Relaxed point defects in SiO2 (C2/c)

Each is one defect in a periodic cell, named by the atoms that it adds and removes. Nearby atoms may have rearranged, and its site needn't be the most stable one. Unless it was free, the lattice is the bulk crystal's, which may come from another functional.

One interstitial F atom (FO48Si24, charge -1), loosely relaxed in r2SCAN:
73
Lattice="0 -9.7343 0 5.4785 -4.8672 -6.7682 8.3071 0 6.8049" pbc="T T T"
O 5.358 -13.546 -5.526
O 5.364 -8.672 -5.521
Si 4.17 -4.774 -4.997
O 7.777 -9.427 -4.739
O 7.739 -14.265 -4.63
Si 8.162 -10.966 -4.459
Si 8.155 -6.069 -4.386
O 4.551 -10.562 -3.881
O 4.756 -5.729 -3.815
O 7.727 -11.382 -2.964
O 7.796 -6.487 -2.871
Si 4.192 -11.008 -2.373
Si 4.224 -6.08 -2.33
O 2.643 -5.848 -2.168
O 9.526 -13.103 -2.112
O 2.605 -10.879 -2.126
O 9.464 -8.376 -2.083
O 4.572 -7.637 -2.071
O 4.673 -2.788 -2.117
Si 8.243 -12.24 -1.683
Si 8.242 -7.427 -1.629
O 5.004 -10.09 -1.312
O 6.985 -8.355 -1.227
O 11.857 -7.637 -1.203
O 5.041 -5.208 -1.225
O 7.061 -3.516 -1.245
Si 12.401 -10.926 -1.093
Si 5.397 -8.556 -1.029
Si 5.472 -3.668 -1.017
Si 12.303 -6.107 -0.946
O 8.574 -11.202 -0.502
O 1.85 -9.01 -0.469
O 1.842 -3.963 -0.541
O 8.718 -6.51 -0.391
O 12.02 -10.547 0.432
F 10.272 -13.066 0.491
O 4.974 -8.196 0.482
O 5.087 -3.204 0.48
O 11.994 -5.726 0.587
Si 1.463 -8.533 1.021
Si 1.469 -3.631 0.984
Si 8.316 -10.875 1.059
Si 8.3 -6.092 1.126
O 1.892 -6.991 1.213
O 6.721 -11.018 1.311
O 8.741 -9.33 1.273
O 6.719 -6.379 1.254
O 1.874 -2.101 1.303
O 8.548 -4.57 1.457
Si 12.427 -9.617 1.682
Si 5.48 -7.279 1.713
Si 5.517 -2.26 1.722
O 9.128 -11.742 2.14
O 11.183 -8.684 2.106
Si 9.71 -3.564 2.096
O 4.26 -1.345 2.145
O 9.17 -6.967 2.186
O 4.275 -6.298 2.151
Si 9.598 -8.505 2.367
O 11.296 -3.938 2.471
O 5.943 -8.239 2.917
O 5.944 -3.188 2.966
O 9.266 -3.915 3.741
O 9.252 -8.984 3.867
Si 5.621 -8.517 4.478
Si 5.58 -3.649 4.462
O 6.002 -5.188 4.66
O 5.968 -0.324 4.798
Si 9.709 -4.84 4.95
Si 9.675 -9.936 5.098
O 6.606 -7.603 5.369
O 8.484 -5.793 5.434
O 8.41 -1.094 5.541

One interstitial F atom (FO48Si24, charge +1), loosely relaxed in r2SCAN:
73
Lattice="0 -9.7343 0 5.4785 -4.8672 -6.7682 8.3071 0 6.8049" pbc="T T T"
F 5.282 -14.038 -5.648
O 5.329 -8.646 -5.474
O 6.279 -11.926 -5.309
O 7.672 -14.262 -4.607
O 7.765 -9.338 -4.641
Si 8.154 -6.079 -4.405
Si 8.361 -10.778 -4.321
O 4.482 -10.473 -3.784
O 4.486 -5.838 -3.84
O 7.86 -11.337 -2.919
O 7.779 -6.537 -2.91
Si 4.153 -10.964 -2.291
Si 4.15 -6.164 -2.276
O 9.506 -13.241 -2.136
O 9.445 -8.462 -2.144
O 2.57 -5.969 -2.081
O 4.604 -2.773 -2.149
O 2.562 -10.844 -2.026
O 4.563 -7.689 -2.013
Si 8.273 -12.314 -1.679
Si 8.247 -7.483 -1.678
O 11.891 -7.714 -1.339
O 5.008 -5.207 -1.302
O 7.015 -3.507 -1.309
O 11.899 -12.551 -1.169
O 4.98 -10.105 -1.185
O 6.997 -8.386 -1.206
Si 12.261 -6.18 -1.068
Si 5.425 -3.664 -1.073
Si 12.299 -10.991 -0.991
Si 5.415 -8.569 -0.951
O 1.751 -8.903 -0.465
O 8.785 -6.546 -0.474
O 1.79 -4.071 -0.456
O 8.718 -11.391 -0.436
O 5.04 -3.219 0.427
O 11.946 -10.531 0.514
O 11.77 -5.866 0.456
O 5.045 -8.103 0.556
Si 1.481 -8.509 1.042
Si 8.395 -6.079 1.02
Si 1.427 -3.605 1.04
Si 8.342 -10.943 1.068
O 2.307 -6.901 1.165
O 6.805 -6.228 1.205
O 8.811 -4.535 1.246
O 6.757 -11.118 1.305
O 8.75 -9.401 1.296
O 1.844 -2.062 1.262
Si 12.386 -9.578 1.746
Si 5.603 -7.141 1.735
Si 12.188 -5.041 1.738
Si 5.493 -2.309 1.682
O 9.193 -11.833 2.133
O 11.154 -8.618 2.136
O 9.163 -6.955 2.147
O 11.193 -3.862 2.12
O 4.26 -1.349 2.112
O 4.438 -6.098 2.183
Si 9.566 -8.503 2.37
Si 9.583 -3.641 2.352
O 5.909 -3.304 2.886
O 6.056 -8.045 2.989
O 9.197 -8.966 3.874
O 9.231 -4.082 3.856
Si 5.558 -3.752 4.392
Si 5.625 -8.537 4.465
O 5.981 -5.283 4.67
O 6.008 -0.359 4.655
Si 9.62 -9.896 5.118
Si 9.642 -5.01 5.114
O 8.403 -5.946 5.523
O 8.373 -1.07 5.592

One interstitial F atom (FO48Si24, atomic moments summing to 0.9 μB), loosely relaxed in r2SCAN:
73
Lattice="0 -9.7343 0 5.4785 -4.8672 -6.7682 8.3071 0 6.8049" pbc="T T T"
O 5.38 -13.527 -5.555
O 5.379 -8.687 -5.5
Si 4.213 -4.748 -5.012
O 7.814 -9.407 -4.739
O 7.751 -14.237 -4.646
Si 8.158 -10.958 -4.459
Si 8.162 -6.041 -4.388
O 4.542 -10.596 -3.884
O 4.718 -5.636 -3.766
O 7.688 -11.382 -2.976
O 7.786 -6.44 -2.869
Si 4.198 -11.022 -2.367
Si 4.25 -6.087 -2.288
O 9.494 -13.125 -2.144
O 2.609 -10.889 -2.114
O 4.604 -7.644 -2.1
O 2.656 -5.889 -2.13
O 4.648 -2.814 -2.1
O 9.464 -8.301 -2.046
Si 8.225 -12.243 -1.709
Si 1.381 -9.928 -1.708
Si 8.228 -7.365 -1.618
O 12.024 -12.468 -1.399
O 5.035 -10.1 -1.328
O 6.996 -8.318 -1.202
O 11.891 -7.645 -1.18
O 5.044 -5.22 -1.173
O 7.051 -3.505 -1.221
Si 12.352 -10.924 -1.115
Si 5.41 -8.563 -1.036
Si 5.464 -3.67 -0.988
Si 12.315 -6.107 -0.929
O 8.608 -11.214 -0.527
O 1.871 -8.983 -0.49
O 1.817 -3.97 -0.534
O 8.683 -6.425 -0.374
O 12.049 -10.569 0.427
F 10.154 -3.605 0.402
O 4.953 -8.202 0.466
O 5.078 -3.201 0.505
O 12.017 -5.73 0.616
Si 8.321 -10.863 1.019
Si 1.492 -8.504 0.999
Si 1.478 -3.617 1.009
O 1.89 -6.954 1.185
Si 8.266 -6.127 1.159
O 6.742 -11.034 1.306
O 8.747 -9.327 1.264
O 6.702 -6.413 1.305
O 1.871 -2.082 1.307
O 8.455 -4.58 1.604
Si 12.442 -9.637 1.686
Si 5.451 -7.321 1.724
Si 5.518 -2.248 1.736
Si 9.706 -3.565 2.032
O 9.181 -11.758 2.059
O 11.196 -8.697 2.089
O 9.2 -6.965 2.181
O 4.266 -6.332 2.178
O 4.267 -1.324 2.15
Si 9.617 -8.516 2.359
O 11.325 -3.788 2.353
O 5.929 -8.301 2.907
O 5.955 -3.158 2.993
O 9.431 -3.959 3.704
O 9.262 -8.991 3.855
Si 5.59 -8.546 4.467
Si 5.567 -3.616 4.484
O 5.95 -5.169 4.667
O 5.95 -0.34 4.83
Si 9.737 -4.9 5.005
O 8.431 -5.776 5.323
O 8.417 -1.078 5.545

One interstitial Ag atom (AgO48Si24, charge +1), relaxed in r2SCAN:
73
Lattice="0 -9.7343 0 5.4785 -4.8672 -6.7682 8.3071 0 6.8049" pbc="T T T"
O 5.343 -13.595 -5.559
O 5.265 -8.546 -5.479
Si 4.092 -9.551 -5.018
O 7.731 -14.209 -4.554
O 7.638 -9.361 -4.576
Si 8.101 -10.896 -4.384
Si 8.167 -6.014 -4.376
O 4.62 -10.522 -3.866
O 4.446 -5.727 -3.896
O 7.816 -11.348 -2.863
O 7.818 -6.446 -2.859
Si 4.251 -10.971 -2.359
Si 4.178 -6.118 -2.349
O 4.684 -2.779 -2.222
O 9.51 -13.253 -2.073
O 2.661 -10.785 -2.147
O 9.556 -8.301 -2.097
O 4.641 -7.649 -2.123
O 2.604 -5.965 -2.024
Si 8.249 -7.429 -1.672
Si 8.283 -12.294 -1.639
Si 1.466 -9.867 -1.598
Si 1.38 -4.991 -1.631
O 5.048 -10.085 -1.264
O 5.048 -5.198 -1.338
O 11.864 -12.421 -1.199
O 7.043 -8.395 -1.249
O 7.047 -3.493 -1.19
Si 5.445 -3.657 -1.092
Si 12.309 -10.891 -0.993
Si 5.444 -8.539 -1.03
O 8.766 -11.349 -0.408
O 1.958 -8.943 -0.377
O 8.712 -6.562 -0.36
O 1.794 -4.023 -0.405
Ag 10.644 -7.83 0.257
O 11.938 -5.684 0.395
O 4.951 -3.149 0.358
O 11.869 -10.372 0.487
O 5.06 -8.086 0.47
Si 8.328 -10.952 1.093
Si 1.456 -8.487 1.091
Si 8.262 -6.054 1.129
Si 1.4 -3.572 1.092
O 6.729 -11.076 1.229
O 6.67 -6.134 1.24
O 1.783 -6.93 1.331
O 8.768 -4.55 1.33
O 1.848 -2.044 1.337
O 8.748 -9.415 1.415
Si 5.461 -2.26 1.6
Si 5.45 -7.095 1.684
Si 12.388 -4.753 1.676
O 4.202 -6.164 2.083
O 11.169 -3.779 2.074
O 4.273 -1.316 2.139
O 9.109 -11.85 2.191
O 9.023 -6.984 2.248
O 11.115 -8.677 2.341
Si 9.593 -3.64 2.39
Si 9.482 -8.514 2.548
O 5.924 -3.299 2.755
O 5.96 -7.959 2.949
O 9.27 -4.087 3.9
O 9.157 -8.911 4.052
Si 5.641 -3.645 4.279
Si 5.623 -8.441 4.445
O 6.065 -5.151 4.635
O 6.182 -0.216 4.594
O 6.556 -2.676 5.245
O 8.423 -5.894 5.608
Si 6.965 -1.145 5.644
O 8.558 -1.095 5.637

One interstitial Ag atom (AgO48Si24, charge +3), loosely relaxed in r2SCAN:
73
Lattice="0 -9.7343 0 5.4785 -4.8672 -6.7682 8.3071 0 6.8049" pbc="T T T"
O 5.352 -8.79 -5.539
O 5.281 -13.44 -5.445
Si 4.13 -4.727 -4.984
O 7.663 -14.267 -4.632
O 7.729 -9.364 -4.486
Si 8.139 -6.061 -4.437
Si 8.184 -10.902 -4.318
O 4.416 -10.673 -3.883
O 4.581 -5.74 -3.866
O 7.861 -6.497 -2.908
O 7.89 -11.343 -2.793
Si 4.188 -11.043 -2.315
Si 4.253 -6.201 -2.34
O 9.514 -13.342 -2.177
O 4.696 -7.738 -2.237
O 9.537 -8.386 -2.109
O 2.666 -6.026 -2.128
O 4.611 -2.854 -2.103
O 2.621 -10.835 -1.976
Si 8.291 -12.401 -1.657
Si 8.299 -7.444 -1.673
Si 1.391 -9.856 -1.616
Si 1.483 -5.103 -1.578
O 11.829 -12.344 -1.529
O 5.095 -10.139 -1.327
O 5.067 -5.294 -1.279
O 7.078 -8.393 -1.228
O 11.859 -7.525 -1.168
O 7.039 -3.567 -1.231
Si 5.484 -8.592 -1.103
Si 12.337 -6.006 -1.004
Si 5.445 -3.745 -1.023
O 1.784 -8.823 -0.433
O 8.772 -6.492 -0.442
O 8.897 -11.643 -0.321
O 1.95 -4.206 -0.334
Ag 11.027 -12.761 0.32
O 4.996 -8.043 0.34
O 11.948 -10.602 0.393
O 11.821 -5.399 0.454
O 5.056 -3.306 0.485
O 6.728 -11.086 1.1
Si 8.327 -11.014 1.088
Si 1.42 -8.432 1.09
Si 8.34 -6.11 1.064
Si 1.476 -3.683 1.119
O 6.739 -6.179 1.203
O 8.816 -9.499 1.271
O 1.81 -2.119 1.306
O 1.832 -6.911 1.397
O 8.814 -4.589 1.404
Si 5.481 -7.115 1.565
Si 5.489 -2.248 1.629
Si 12.393 -9.664 1.712
O 4.243 -1.298 2.011
O 11.174 -8.69 2.084
O 9.094 -7.05 2.147
O 4.278 -6.209 2.124
O 9.048 -11.892 2.274
O 11.125 -3.778 2.307
Si 9.583 -8.571 2.356
Si 9.459 -3.685 2.574
O 5.979 -8.146 2.727
O 6.015 -3.014 2.952
O 9.258 -9.022 3.872
O 9.213 -4.114 4.074
Si 5.59 -8.565 4.202
Si 5.648 -3.517 4.432
O 6.241 -5.015 4.563
O 6.157 -0.268 4.596
O 8.538 -6.064 5.597
Si 6.953 -5.974 5.602
O 8.452 -1.021 5.695

One interstitial Ag atom (AgO48Si24, charge -1), loosely relaxed in r2SCAN:
73
Lattice="0 -9.7343 0 5.4785 -4.8672 -6.7682 8.3071 0 6.8049" pbc="T T T"
O 5.336 -8.534 -5.626
O 5.347 -13.915 -5.475
O 7.71 -9.466 -4.747
O 7.759 -14.33 -4.555
Si 8.114 -10.986 -4.445
Si 8.214 -6.133 -4.382
O 4.523 -6.037 -3.802
O 4.858 -9.677 -3.452
O 7.814 -11.352 -2.905
O 7.798 -6.621 -2.904
O 4.799 -12.273 -2.361
Si 4.317 -10.701 -2.352
O 2.692 -10.755 -2.189
O 9.499 -8.479 -2.15
Si 4.115 -6.163 -2.238
O 9.501 -13.244 -2.084
Si 11.119 -13.23 -2.147
O 2.515 -6.028 -2.098
Si 8.26 -12.298 -1.678
Si 1.427 -9.898 -1.701
Si 8.261 -7.568 -1.678
O 4.572 -7.56 -1.637
O 4.871 -5.001 -1.416
O 7.019 -3.51 -1.277
O 7.026 -8.484 -1.206
Si 5.401 -3.503 -1.208
O 11.71 -12.263 -0.991
Si 12.204 -10.695 -0.99
O 4.947 -10.116 -0.952
Si 5.464 -8.605 -0.798
O 8.72 -6.621 -0.451
O 1.852 -4.044 -0.532
O 8.706 -11.358 -0.445
O 1.857 -9.019 -0.408
O 11.664 -9.648 0.093
O 4.95 -3 0.252
O 11.995 -6.036 0.449
O 5.256 -8.3 0.767
Si 8.311 -6.132 1.028
Si 1.434 -3.632 0.983
Si 8.408 -10.99 1.094
Si 1.444 -8.651 1.097
O 6.713 -6.183 1.224
O 8.773 -4.597 1.199
O 1.777 -7.095 1.344
O 1.982 -2.128 1.251
O 6.823 -11.155 1.352
O 8.814 -9.469 1.393
Si 5.483 -2.279 1.586
Ag 12.424 -11.883 1.708
Si 12.414 -9.541 1.722
Si 12.414 -5.166 1.727
Si 5.562 -7.138 1.83
O 9.268 -11.964 2.075
O 4.221 -6.284 2.067
O 11.181 -4.174 2.126
O 9.066 -6.998 2.161
O 4.335 -1.324 2.195
O 11.187 -8.545 2.287
Si 9.604 -3.785 2.319
Si 9.609 -8.503 2.434
O 5.789 -3.444 2.644
O 6.095 -7.864 3.162
O 9.189 -4.159 3.822
O 9.185 -8.915 3.947
Si 5.582 -3.737 4.212
O 6.101 -5.246 4.373
O 6.176 -0.123 4.835
O 6.474 -2.681 5.037
Si 9.616 -5.033 5.118
O 8.529 -1.155 5.524
O 8.35 -5.889 5.607
Si 6.927 -1.289 5.653

One interstitial Ag atom (AgO48Si24, atomic moments summing to 0.6 μB), loosely relaxed in r2SCAN:
73
Lattice="0 -9.7343 0 5.4785 -4.8672 -6.7682 8.3071 0 6.8049" pbc="T T T"
O 5.37 -13.577 -5.529
O 5.27 -8.581 -5.486
Si 4.097 -9.586 -4.985
O 7.776 -14.227 -4.613
O 7.651 -9.35 -4.583
Si 8.111 -10.882 -4.378
Si 8.154 -6.044 -4.395
O 4.451 -5.733 -3.92
O 4.728 -10.533 -3.833
O 7.827 -11.325 -2.855
O 7.748 -6.446 -2.885
Si 4.254 -10.945 -2.351
Si 4.183 -6.127 -2.374
O 2.666 -10.741 -2.151
O 9.531 -8.237 -2.169
O 4.641 -2.767 -2.184
O 9.499 -13.228 -2.057
O 4.665 -7.645 -2.127
O 2.61 -5.978 -2.04
Si 1.459 -9.781 -1.678
Si 8.24 -7.392 -1.676
Si 8.272 -12.271 -1.622
Si 1.379 -5.012 -1.648
O 5.049 -5.201 -1.368
O 11.877 -12.448 -1.205
O 5.05 -10.077 -1.232
O 7.054 -8.386 -1.24
O 7.023 -3.469 -1.206
Si 5.425 -3.662 -1.09
Si 5.456 -8.531 -1.023
Si 12.311 -10.922 -0.945
O 8.735 -11.34 -0.379
O 1.945 -8.882 -0.423
O 8.658 -6.464 -0.409
O 1.799 -4.053 -0.415
Ag 10.729 -7.868 0.282
O 11.975 -5.624 0.352
O 4.927 -3.22 0.377
O 5.059 -8.061 0.469
O 11.947 -10.545 0.585
Si 8.293 -10.958 1.133
Si 1.478 -8.479 1.066
Si 8.27 -6.032 1.113
Si 1.393 -3.589 1.077
O 6.702 -11.175 1.248
O 6.67 -6.109 1.237
O 1.811 -6.928 1.337
O 8.762 -4.515 1.312
O 1.835 -2.055 1.303
O 8.6 -9.427 1.498
Si 5.444 -2.356 1.635
Si 5.458 -7.069 1.682
Si 12.402 -4.741 1.658
O 4.21 -6.139 2.081
O 11.179 -3.779 2.076
O 9.122 -11.848 2.204
O 4.259 -1.399 2.163
O 8.991 -6.928 2.269
Si 9.54 -8.476 2.442
Si 9.601 -3.638 2.384
O 11.168 -8.831 2.577
O 5.908 -3.407 2.77
O 5.933 -7.941 2.949
O 9.282 -4.096 3.892
O 9.144 -8.83 3.987
Si 5.628 -3.647 4.328
Si 5.61 -8.437 4.44
O 6.139 -0.22 4.562
O 6.019 -5.153 4.739
O 6.62 -2.649 5.17
O 8.418 -5.904 5.59
Si 6.972 -1.121 5.603
O 8.563 -1.018 5.585

One interstitial Ag atom (AgO96Si48, charge +2, atomic moments summing to 0.9 μB), relaxed in r2SCAN:
145
Lattice="5.4785 -9.7343 -6.7682 -5.4785 -9.7343 6.7682 -13.7856 0 -0.0367" pbc="T T T"
Si -6.848 -8.501 -5.763
Si 0.016 -10.938 -5.712
O -8.446 -8.666 -5.59
O -1.563 -11.088 -5.542
O 0.498 -9.428 -5.522
Si -2.799 -12.036 -5.094
Si 4.109 -9.591 -5.092
O -4.028 -11.093 -4.67
O -6.051 -9.39 -4.667
O 2.872 -8.655 -4.678
O 0.831 -6.978 -4.669
O 0.808 -11.865 -4.61
Si -5.618 -10.928 -4.444
Si 1.286 -8.501 -4.436
Si 1.222 -13.369 -4.243
O -2.296 -12.963 -3.868
O -9.217 -10.531 -3.904
O -9.211 -5.651 -3.879
O -2.322 -8.076 -3.849
O -5.987 -11.386 -2.946
O 0.91 -8.96 -2.939
O -5.979 -6.506 -2.921
O 0.875 -13.857 -2.793
Si -2.635 -3.668 -2.546
Si -2.684 -13.41 -2.358
Si -9.581 -10.969 -2.394
Si -2.698 -8.536 -2.353
Si -9.58 -6.11 -2.381
Si -9.596 -15.882 -2.338
O -4.278 -13.277 -2.164
O -9.149 -12.517 -2.214
O -11.175 -10.834 -2.174
O -9.147 -7.647 -2.158
O -11.171 -5.944 -2.156
O -2.22 -5.172 -2.179
O -11.189 -15.731 -2.137
O -2.221 -14.941 -2.129
O -2.242 -10.059 -2.12
O -4.284 -8.384 -2.11
O -4.237 -3.495 -2.147
Si -5.561 -2.549 -1.752
Si -5.508 -12.332 -1.726
Si -12.409 -9.888 -1.735
Si -5.521 -7.447 -1.696
Si -12.399 -5 -1.732
Si -12.413 -14.835 -1.611
O -1.927 -17.381 -1.252
O -8.789 -14.94 -1.304
O -6.752 -13.266 -1.294
O -1.89 -12.502 -1.277
O 0.146 -10.835 -1.265
O -8.773 -10.077 -1.304
O -1.91 -7.608 -1.267
O -8.764 -5.224 -1.291
O -6.738 -3.536 -1.315
O -1.923 -2.755 -1.338
O 0.131 -15.763 -1.184
O -6.752 -8.371 -1.236
O 0.151 -5.947 -1.247
Si -8.345 -13.4 -1.114
Si -8.35 -8.536 -1.062
Si -1.428 -6.099 -1.077
Si -8.347 -3.687 -1.076
Si -1.477 -15.85 -1.011
Si -1.447 -10.971 -1.037
O -11.942 -18.694 -0.496
O -5.07 -16.251 -0.487
O -5.028 -11.394 -0.498
O -11.948 -8.936 -0.514
O -5.047 -6.463 -0.47
O -11.975 -4.061 -0.487
O -11.92 -13.872 -0.425
O -5.025 -1.74 -0.435
Ag -3.445 -3.652 -0.011
O -8.756 -12.899 0.367
O -8.733 -8.078 0.439
O -1.865 -5.563 0.414
O -8.701 -3.241 0.429
O -1.842 -0.841 0.45
O -8.727 -17.835 0.455
O -1.862 -15.378 0.477
O -1.82 -10.52 0.466
Si -5.443 -15.8 1.016
Si -5.413 -10.921 0.99
Si -12.333 -8.471 0.982
Si -5.456 -6.129 1.049
Si -12.329 -3.616 1.019
Si -12.331 -13.372 1.056
O -11.903 -16.694 1.247
O -7.036 -15.936 1.244
O -13.924 -13.506 1.237
O -11.887 -11.832 1.246
O -7.021 -11.008 1.163
O -4.963 -9.39 1.232
O -13.921 -8.621 1.208
O -11.905 -6.934 1.216
O -11.913 -2.079 1.233
O -5 -14.27 1.256
O -7.038 -6.192 1.26
O -4.967 -4.548 1.317
O -13.939 -3.766 1.256
Si -8.264 -11.935 1.553
Si -8.266 -16.883 1.677
Si -1.383 -14.439 1.705
Si -15.136 -9.581 1.657
Si -8.291 -7.141 1.677
Si -15.115 -4.753 1.695
O -9.501 -15.938 2.115
O -2.612 -13.494 2.144
O -4.669 -11.83 2.108
O -9.487 -11.039 2.079
O -11.524 -9.365 2.071
O -2.581 -8.634 2.136
O -4.625 -6.977 2.13
O -9.513 -6.191 2.107
O -11.55 -4.519 2.109
O -2.653 -3.807 2.126
O -11.527 -14.255 2.156
Si -11.095 -15.803 2.336
Si -4.207 -13.361 2.337
Si -11.081 -10.89 2.281
Si -4.171 -8.523 2.345
Si -11.107 -6.057 2.324
O -7.766 -12.914 2.771
O -14.664 -10.512 2.891
O -7.805 -8.069 2.906
O -14.73 -5.711 2.901
O -4.594 -13.807 3.847
O -11.424 -11.325 3.809
O -4.564 -8.968 3.842
O -11.49 -6.526 3.819
Si -15.047 -10.98 4.386
Si -8.197 -8.514 4.403
O -14.606 -12.518 4.602
O -16.641 -10.846 4.604
O -7.743 -10.06 4.619
O -9.787 -8.404 4.612
O -14.63 -7.673 4.639
Si -17.863 -9.896 5.034
Si -11.018 -7.457 5.054
O -5.33 -10.846 5.488
O -14.249 -10.103 5.494
O -12.233 -8.417 5.502
Si -6.912 -10.909 5.698
Si -13.822 -8.566 5.728

One interstitial B atom (BO48Si24, charge +3), loosely relaxed in r2SCAN:
73
Lattice="0 -9.7343 0 5.4785 -4.8672 -6.7682 8.3071 0 6.8049" pbc="T T T"
O 5.404 -8.885 -5.366
O 5.196 -13.114 -5.294
O 7.592 -14.243 -4.659
O 7.881 -9.324 -4.613
Si 8.282 -10.87 -4.389
Si 8.095 -6.049 -4.4
O 4.299 -11.042 -3.993
O 4.443 -5.518 -3.789
O 7.821 -11.36 -2.929
O 7.741 -6.427 -2.883
O 4.67 -7.663 -2.25
Si 4.214 -6.122 -2.275
Si 4.132 -11.097 -2.211
O 9.511 -13.216 -2.099
O 9.461 -8.344 -2.122
O 2.608 -10.713 -2.01
O 2.639 -6.019 -1.978
O 4.516 -2.885 -1.973
O 11.396 -10.074 -1.842
Si 8.261 -12.289 -1.677
Si 8.261 -7.371 -1.677
Si 1.46 -4.973 -1.682
O 5.123 -10.073 -1.512
O 12.008 -12.618 -1.38
O 7.012 -3.483 -1.252
O 7.059 -8.342 -1.233
O 5.089 -5.287 -1.216
Si 5.48 -8.526 -1.125
O 11.851 -7.663 -1.103
Si 12.307 -6.122 -1.077
Si 5.465 -3.745 -0.926
O 8.783 -6.428 -0.47
O 8.7 -11.356 -0.427
O 1.479 -8.869 -0.425
O 1.801 -4.037 -0.424
O 5.033 -8.08 0.365
O 12.077 -5.519 0.438
O 12.225 -11.041 0.639
O 5.081 -3.337 0.577
Si 8.241 -10.87 1.034
Si 8.429 -6.05 1.048
Si 1.467 -8.353 1.073
Si 1.503 -3.64 1.101
O 6.68 -11.1 1.3
O 8.644 -9.324 1.26
O 1.907 -6.841 1.269
O 6.851 -6.26 1.308
O 8.931 -4.51 1.309
O 1.724 -2.066 1.327
Si 5.566 -7.198 1.63
B 12.414 -12.072 1.725
Si 12.416 -9.698 1.727
Si 12.416 -4.705 1.726
Si 5.478 -2.33 1.785
O 11.328 -3.38 1.939
O 11.122 -8.883 2.016
O 9.137 -11.709 2.143
O 9.321 -6.934 2.09
O 4.365 -6.232 2.116
O 4.194 -1.392 2.107
Si 9.543 -8.508 2.315
Si 9.579 -3.485 2.342
O 5.962 -8.204 2.839
O 6.011 -3.213 3.051
O 9.244 -8.906 3.839
O 9.57 -4 3.839
Si 5.58 -8.611 4.342
Si 5.562 -3.659 4.54
O 5.955 -0.419 4.631
Si 9.585 -9.842 5.097
O 8.433 -5.838 5.424
O 8.403 -1.15 5.396
Si 6.91 -6.229 5.625

One interstitial B atom (BO48Si24, charge +1), loosely relaxed in r2SCAN:
73
Lattice="0 -9.7343 0 5.4785 -4.8672 -6.7682 8.3071 0 6.8049" pbc="T T T"
O 5.382 -8.587 -5.609
O 5.357 -13.569 -5.48
Si 4.155 -9.489 -5.107
O 7.83 -14.345 -4.68
O 7.665 -9.475 -4.633
Si 8.098 -11 -4.381
O 4.64 -10.393 -3.853
O 4.479 -5.654 -3.856
O 7.823 -6.561 -2.966
O 7.686 -11.5 -2.86
Si 4.266 -10.9 -2.376
Si 4.152 -6.13 -2.364
O 2.664 -10.835 -2.179
O 4.817 -2.702 -2.231
O 4.644 -7.632 -2.094
O 2.561 -6.029 -2.138
O 9.494 -13.263 -1.997
O 9.487 -8.421 -2.027
Si 8.254 -7.45 -1.704
Si 8.29 -12.297 -1.618
O 4.964 -5.171 -1.313
O 11.878 -12.534 -1.156
O 5.027 -10.053 -1.228
O 7.024 -8.347 -1.171
O 11.925 -7.69 -1.249
Si 12.374 -6.156 -1.07
Si 12.295 -10.982 -0.963
Si 5.431 -8.513 -0.982
Si 5.296 -3.641 -1.026
O 7.091 -3.603 -0.841
O 1.827 -9 -0.473
O 8.667 -6.428 -0.486
O 1.871 -4.12 -0.515
O 8.618 -11.377 -0.341
O 12.029 -5.734 0.444
O 4.865 -3.118 0.407
O 11.946 -10.493 0.536
O 5.013 -8.065 0.51
B 7.337 -3.51 0.67
Si 1.48 -8.595 1.049
Si 8.263 -6.108 1.017
Si 1.507 -3.655 0.999
Si 8.301 -10.768 1.154
O 8.48 -4.364 1.156
O 2.015 -2.152 1.21
O 8.92 -9.288 1.262
O 1.878 -7.049 1.294
O 6.691 -6.203 1.303
O 6.726 -10.715 1.473
Si 5.765 -2.361 1.647
Si 12.4 -4.766 1.665
Si 5.455 -7.17 1.773
O 11.059 -3.866 1.946
O 11.272 -8.485 2.137
O 9.187 -6.832 2.111
O 9.121 -11.769 2.178
O 4.224 -6.249 2.248
O 4.422 -1.47 2.182
Si 2.849 -1.281 2.304
Si 9.687 -8.381 2.367
Si 9.555 -3.56 2.37
O 5.97 -8.064 3.008
O 6.001 -3.303 2.976
O 9.31 -8.879 3.85
O 9.197 -4.16 3.8
Si 5.623 -8.557 4.502
Si 5.592 -3.711 4.463
O 5.972 -5.264 4.719
O 6.035 -0.36 4.683
Si 9.72 -9.892 5.057
Si 9.651 -5.065 5.093
O 8.472 -1.12 5.396
O 8.4 -5.961 5.538
